Relaxed crystal structures

TiW7 (P4/mmm), relaxed in r2SCAN+rVV10:
{"group": "P4/mmm", "cell": {"a": 4.463, "c": 6.31}, "sites": [["Ti", "1a", 0, 0, 0], ["W", "1b", 0, 0, 0.5], ["W", "1c", 0.5, 0.5, 0], ["W", "1d", 0.5, 0.5, 0.5], ["W", "4i", 0, 0.5, 0.2506]]}

Cr8Ru (I4/mmm), relaxed in r2SCAN+rVV10:
{"group": "I4/mmm", "cell": {"a": 8.856, "c": 2.939}, "sites": [["Cr", "8h", 0.3311, 0.3311, 0], ["Cr", "8i", 0.3319, 0, 0], ["Ru", "2a", 0, 0, 0]]}

RhPd5 (P4/mmm), relaxed in r2SCAN+rVV10:
{"group": "P4/mmm", "cell": {"a": 2.733, "c": 11.762}, "sites": [["Rh", "1a", 0, 0, 0], ["Pd", "1d", 0.5, 0.5, 0.5], ["Pd", "2g", 0, 0, 0.3324], ["Pd", "2h", 0.5, 0.5, 0.1631]]}

RhPd5 (P-3m1), relaxed in r2SCAN+rVV10:
{"group": "P-3m1", "cell": {"a": 2.74, "c": 13.491}, "sites": [["Rh", "1a", 0, 0, 0], ["Pd", "2d", "1/3", "2/3", 0.1634], ["Pd", "2d", "1/3", "2/3", 0.6682], ["Pd", "1b", 0, 0, 0.5]]}

CrNi5 (Cmmm), relaxed in r2SCAN+rVV10:
{"group": "Cmmm", "cell": {"a": 3.491, "b": 10.48, "c": 3.515}, "sites": [["Cr", "2a", 0, 0, 0], ["Ni", "2c", 0.5, 0, 0.5], ["Ni", "4i", 0, 0.3335, 0], ["Ni", "4j", 0, 0.1688, 0.5]]}

CrNi5 (C2/m), relaxed in r2SCAN+rVV10:
{"group": "C2/m", "cell": {"a": 7.839, "b": 3.485, "c": 4.952, "beta": 108.88}, "sites": [["Cr", "2a", 0, 0, 0], ["Ni", "2c", 0, 0, 0.5], ["Ni", "4i", 0.3318, 0, 0.665], ["Ni", "4i", 0.3342, 0, 0.1682]]}
